Relaxed crystal structures

MgAlBO4 (Pnma), relaxed in HSE06:
{"group": "Pnma", "cell": {"a": 9.874, "b": 5.67, "c": 4.318}, "sites": [["Al", "4a", 0, 0, 0], ["Mg", "4c", 0.2757, 0.25, 0.9855], ["B", "4c", 0.0865, 0.25, 0.4075], ["O", "4c", 0.0803, 0.25, 0.7398], ["O", "4c", 0.4447, 0.25, 0.255], ["O", "8d", 0.1486, 0.0392, 0.2646]]}

MgSbO(BO3) (Pnma), relaxed in HSE06:
{"group": "Pnma", "cell": {"a": 8.239, "b": 5.712, "c": 7.843}, "sites": [["Mg", "4a", 0, 0, 0], ["Sb", "4c", 0.3661, 0.25, 0.1185], ["B", "4c", 0.2814, 0.75, 0.2251], ["O", "4c", 0.9408, 0.25, 0.1565], ["O", "4c", 0.1225, 0.25, 0.8638], ["O", "8d", 0.226, 0.5425, 0.1493]]}

MgBAsO4 (Pnma), relaxed in HSE06:
{"group": "Pnma", "cell": {"a": 8.227, "b": 5.494, "c": 7.754}, "sites": [["Mg", "4a", 0, 0, 0], ["As", "4c", 0.3621, 0.25, 0.1337], ["B", "4c", 0.2877, 0.75, 0.2233], ["O", "4c", 0.9326, 0.25, 0.1635], ["O", "4c", 0.109, 0.25, 0.8555], ["O", "8d", 0.2295, 0.5317, 0.1487]]}

LaMgO(BO3) (Pnma), relaxed in HSE06:
{"group": "Pnma", "cell": {"a": 5.93, "b": 6.358, "c": 8.64}, "sites": [["Mg", "4a", 0, 0, 0], ["La", "4c", 0.5242, 0.25, 0.1155], ["B", "4c", 0.2973, 0.75, 0.218], ["O", "4c", 0.9153, 0.25, 0.1323], ["O", "4c", 0.1945, 0.25, 0.876], ["O", "8d", 0.2955, 0.5654, 0.1315]]}
